Relaxed crystal structures

RuIrTeO6 (P312), relaxed in r2SCAN+rVV10:
{"group": "P312", "cell": {"a": 5.164, "c": 4.226}, "sites": [["Ru", "1a", 0, 0, 0], ["Ir", "1d", "1/3", "2/3", 0.5], ["Te", "1e", "2/3", "1/3", 0], ["O", "6l", 0.3335, 0.0102, 0.7501]]}

RuIrTeO6 (P42nm), relaxed in r2SCAN+rVV10:
{"group": "P4_2nm", "cell": {"a": 4.604, "c": 9.588}, "sites": [["Te", "2a", 0, 0, 0], ["Ru", "2a", 0, 0, 0.3305], ["Ir", "2a", 0, 0, 0.666], ["O", "4c", 0.314, 0.314, -0.0018], ["O", "4c", 0.3022, 0.3022, 0.3271], ["O", "4c", 0.3056, 0.3056, 0.6686]]}

RuIrTeO6 (P21), relaxed in r2SCAN+rVV10:
{"group": "P2_1", "cell": {"a": 8.524, "b": 4.603, "c": 5.556, "beta": 91.19}, "sites": [["Te", "2a", 0.0626, 0.033, 0.7477], ["Ru", "2a", 0.3508, 0.0272, 0.3991], ["Ir", "2a", 0.3546, 0.5362, 0.9185], ["O", "2a", 0.1444, 0.3546, 0.9201], ["O", "2a", 0.1175, 0.1798, 0.44], ["O", "2a", 0.4399, 0.345, 0.6218], ["O", "2a", 0.4396, 0.2296, 0.1178], ["O", "2a", 0.264, 0.7462, 0.193], ["O", "2a", 0.2662, 0.8343, 0.6985]]}

Ti2O3(TeO3) (P21), relaxed in r2SCAN+rVV10:
{"group": "P2_1", "cell": {"a": 8.067, "b": 4.75, "c": 5.66, "beta": 88.74}, "sites": [["Te", "2a", 0.0553, 0.033, 0.739], ["Ti", "2a", 0.3637, 0.029, 0.3909], ["Ti", "2a", 0.3431, 0.5512, 0.9401], ["O", "2a", 0.1494, 0.3571, 0.8897], ["O", "2a", 0.108, 0.1785, 0.4356], ["O", "2a", 0.4425, 0.3448, 0.6048], ["O", "2a", 0.4381, 0.2401, 0.1202], ["O", "2a", 0.2615, 0.7555, 0.182], ["O", "2a", 0.2646, 0.8408, 0.6923]]}

RuIrTeO6 (P21), relaxed in r2SCAN+rVV10:
{"group": "P2_1", "cell": {"a": 4.537, "b": 4.479, "c": 41.33, "beta": 90.05}, "sites": [["Te", "2a", 0.2365, 0.7236, 0.0224], ["Te", "2a", 0.7676, 1.027, 0.0839], ["Te", "2a", 0.2724, 0.5229, 0.132], ["Te", "2a", 0.7293, 0.0231, 0.1751], ["O", "2a", 1.1153, 0.1068, 0.0073], ["O", "2a", 0.5034, 1.0168, 0.049], ["O", "2a", 1.0039, 0.6776, 0.0594], ["O", "2a", 0.4062, 0.1756, 0.1106], ["O", "2a", 0.7052, 0.6914, 0.111], ["O", "2a", -0.0432, 0.2458, 0.1446], ["O", "2a", 0.4621, 0.413, 0.1756], ["O", "2a", 0.0743, 0.7698, 0.1801], ["Ru", "2a", 0.2372, 0.5512, 0.216], ["O", "2a", 0.9153, 0.241, 0.2141], ["O", "2a", 0.5405, 0.8478, 0.219], ["Ir", "2a", 0.7409, 0.0464, 0.2544], ["O", "2a", 0.0463, 0.7342, 0.254], ["O", "2a", 0.429, 0.346, 0.254], ["Ir", "2a", 0.2456, 0.5466, 0.2921], ["O", "2a", 0.9378, 0.2424, 0.2922], ["O", "2a", 0.5558, 0.8532, 0.2925], ["Ru", "2a", 0.7481, 0.0486, 0.3301], ["O", "2a", 0.0561, 0.7442, 0.3301], ["O", "2a", 0.4402, 0.3539, 0.3301], ["Ru", "2a", 0.2487, 0.549, 0.3676], ["O", "2a", 0.9402, 0.2437, 0.3676], ["O", "2a", 0.557, 0.8544, 0.3676], ["Ir", "2a", 0.7491, 0.0491, 0.4056], ["O", "2a", 0.0574, 0.7437, 0.4054], ["O", "2a", 0.4407, 0.3544, 0.4054], ["Ir", "2a", 0.2495, 0.5491, 0.4433], ["O", "2a", 0.9412, 0.2438, 0.4435], ["O", "2a", 0.5578, 0.8545, 0.4435], ["Ru", "2a", 0.7498, 0.0491, 0.4812], ["O", "2a", 0.0579, 0.7439, 0.4812], ["O", "2a", 0.4418, 0.3543, 0.4812]]}

RuIrTeO6 (P21/c), relaxed in r2SCAN+rVV10:
{"group": "P2_1/a", "cell": {"a": 14.147, "b": 4.538, "c": 6.519, "beta": 103.28}, "sites": [["Te", "4e", -0.0016, 1.0112, 0.75], ["Ru", "4e", 0.1729, 0.4975, 0.0848], ["Ir", "4e", 0.1723, 0.4994, 0.5887], ["O", "4e", 0.0665, 0.7902, -0.0029], ["O", "4e", 0.0646, 0.7913, 0.5661], ["O", "4e", 0.1174, 0.2879, 0.8088], ["O", "4e", 0.1022, 0.3455, 0.2999], ["O", "4e", 0.2644, 0.1805, 0.134], ["O", "4e", 0.2731, 0.1988, 0.6338]]}

Sn2TeO6 (P21/c), no spin, relaxed in r2SCAN+rVV10:
{"group": "P2_1/a", "cell": {"a": 15.195, "b": 4.806, "c": 6.569, "beta": 102.68}, "sites": [["Te", "4e", 0.0157, 0.9699, 0.7587], ["Sn", "4e", 0.1729, 0.4847, 0.0872], ["Sn", "4e", 0.1706, 0.4843, 0.5834], ["O", "4e", 0.0714, 0.7701, 0.0013], ["O", "4e", 0.0684, 0.7723, 0.5662], ["O", "4e", 0.1182, 0.2657, 0.8077], ["O", "4e", 0.1032, 0.3245, 0.3001], ["O", "4e", 0.2663, 0.1729, 0.1368], ["O", "4e", 0.2696, 0.187, 0.6317]]}

RuIrTeO6 (P21), relaxed in r2SCAN+rVV10:
{"group": "P2_1", "cell": {"a": 36.155, "b": 4.498, "c": 5.398, "beta": 91.46}, "sites": [["Te", "2a", 0.0266, 0.4708, 0.2098], ["Te", "2a", 0.0774, 0.921, 0.7212], ["Te", "2a", 0.1294, 0.4201, 0.2943], ["Te", "2a", 0.1782, 0.027, 0.8121], ["O", "2a", 0.0098, 0.2583, 0.8683], ["O", "2a", 0.0397, 0.7545, 0.5181], ["O", "2a", 0.0672, 0.6166, 1.0293], ["O", "2a", 0.0898, 0.1846, 0.3923], ["O", "2a", 0.1178, 0.68, 0.6482], ["O", "2a", 0.1341, 0.1492, 0.0066], ["O", "2a", 0.2011, 0.3775, 0.9226], ["O", "2a", 0.168, 0.2056, 0.4809], ["Ru", "2a", 0.2517, 0.0652, 0.3674], ["Ir", "2a", 0.2509, 0.5783, 0.8782], ["O", "2a", 0.2723, 0.3818, 0.5833], ["O", "2a", 0.2734, 0.273, 0.0847], ["O", "2a", 0.2298, 0.7924, 0.1563], ["O", "2a", 0.23, 0.8828, 0.6557], ["Ir", "2a", 0.3222, 0.0796, 0.0518], ["Ru", "2a", 0.3216, 0.5761, 0.5553], ["O", "2a", 0.3438, 0.3883, 0.2607], ["O", "2a", 0.3441, 0.2689, 0.7589], ["O", "2a", 0.3, 0.7692, 0.8455], ["O", "2a", 0.3001, 0.889, 0.3471], ["Ru", "2a", 0.3933, 0.0769, 0.7313], ["Ir", "2a", 0.3932, 0.5774, 0.2324], ["O", "2a", 0.4152, 0.3862, 0.9384], ["O", "2a", 0.415, 0.2669, 0.4392], ["O", "2a", 0.3711, 0.7685, 0.5256], ["O", "2a", 0.3715, 0.8871, 0.0237], ["Ir", "2a", 0.4644, 0.0772, 0.4105], ["Ru", "2a", 0.4644, 0.5771, 0.9108], ["O", "2a", 0.4862, 0.3875, 0.6179], ["O", "2a", 0.4864, 0.2681, 0.1168], ["O", "2a", 0.4426, 0.7669, 0.2035], ["O", "2a", 0.4424, 0.8861, 0.7043]]}

RuIrTeO6 (P21), relaxed in r2SCAN+rVV10:
{"group": "P2_1", "cell": {"a": 4.483, "b": 4.503, "c": 42.127, "beta": 91.53}, "sites": [["Te", "2a", 0.106, 0.7236, 0.0316], ["Te", "2a", 0.6179, 0.112, 0.084], ["Te", "2a", 0.1767, 0.638, 0.1389], ["Te", "2a", 0.649, 0.1401, 0.1802], ["O", "2a", 0.1716, 0.057, 0.0062], ["O", "2a", 0.2293, 0.9741, 0.0709], ["O", "2a", 0.7223, 0.8204, 0.047], ["O", "2a", 0.3199, 0.301, 0.1174], ["O", "2a", 0.7086, 0.8223, 0.114], ["O", "2a", 0.8583, 0.3872, 0.1506], ["O", "2a", 0.3764, 0.5116, 0.1828], ["O", "2a", 0.0074, 0.8948, 0.185], ["Ru", "2a", 0.1696, 0.6699, 0.2209], ["O", "2a", 0.8511, 0.36, 0.219], ["O", "2a", 0.4782, 0.9698, 0.2232], ["Ir", "2a", 0.6839, 0.1699, 0.2584], ["O", "2a", 0.9882, 0.8583, 0.2581], ["O", "2a", 0.3712, 0.4704, 0.258], ["Ir", "2a", 0.1964, 0.6708, 0.2955], ["O", "2a", 0.8891, 0.3649, 0.2956], ["O", "2a", 0.5058, 0.9791, 0.2959], ["Ru", "2a", 0.7077, 0.1727, 0.3329], ["O", "2a", 0.0148, 0.8666, 0.3329], ["O", "2a", 0.401, 0.4796, 0.3329], ["Ru", "2a", 0.2173, 0.6731, 0.3698], ["O", "2a", 0.9103, 0.3657, 0.3698], ["O", "2a", 0.5242, 0.9805, 0.3698], ["Ir", "2a", 0.7267, 0.1732, 0.4071], ["O", "2a", 0.0335, 0.8655, 0.4069], ["O", "2a", 0.4197, 0.4807, 0.4069], ["Ir", "2a", 0.236, 0.6732, 0.4442], ["O", "2a", 0.9293, 0.3656, 0.4445], ["O", "2a", 0.5429, 0.9808, 0.4445], ["Ru", "2a", 0.7454, 0.1732, 0.4815], ["O", "2a", 0.0519, 0.8658, 0.4815], ["O", "2a", 0.4388, 0.4806, 0.4815]]}

RuIrTeO6 (P21/c), relaxed in r2SCAN+rVV10:
{"group": "P2_1/c", "cell": {"a": 34.657, "b": 4.56, "c": 5.375, "beta": 91.38}, "sites": [["Ru", "4e", 0.1109, 0.0004, 0.0098], ["Ru", "4e", 0.2585, 0.0096, 0.3589], ["Ir", "4e", 0.0372, 0.0009, 0.3361], ["Ir", "4e", 0.1849, 0.5011, 0.1834], ["Te", "4e", 0.3437, 0.5464, 0.5163], ["Te", "4e", 0.4483, 0.0621, 0.6717], ["O", "4e", 0.0147, 0.6872, 0.1329], ["O", "4e", 0.0597, 0.1873, 0.0391], ["O", "4e", 0.0886, 0.6875, 0.8061], ["O", "4e", 0.1332, 0.1877, 0.7127], ["O", "4e", 0.1623, 0.6875, 0.4805], ["O", "4e", 0.2073, 0.1878, 0.3856], ["O", "4e", 0.2363, 0.6904, 0.154], ["O", "4e", 0.2805, 0.1915, 0.065], ["O", "4e", 0.3116, 0.6754, 0.8333], ["O", "4e", 0.3737, 0.6597, 0.194], ["O", "4e", 0.417, 0.1598, 0.9913], ["O", "4e", 0.4802, 0.1646, 0.3535]]}
